Relaxed crystal structures

LuFe2 (P63/mmc), relaxed in r2SCAN:
{"group": "P6_3/mmc", "cell": {"a": 5.119, "c": 8.338}, "sites": [["Lu", "4f", "1/3", "2/3", 0.0631], ["Fe", "2a", 0, 0, 0], ["Fe", "6h", 0.8359, 0.6718, 0.25]]}
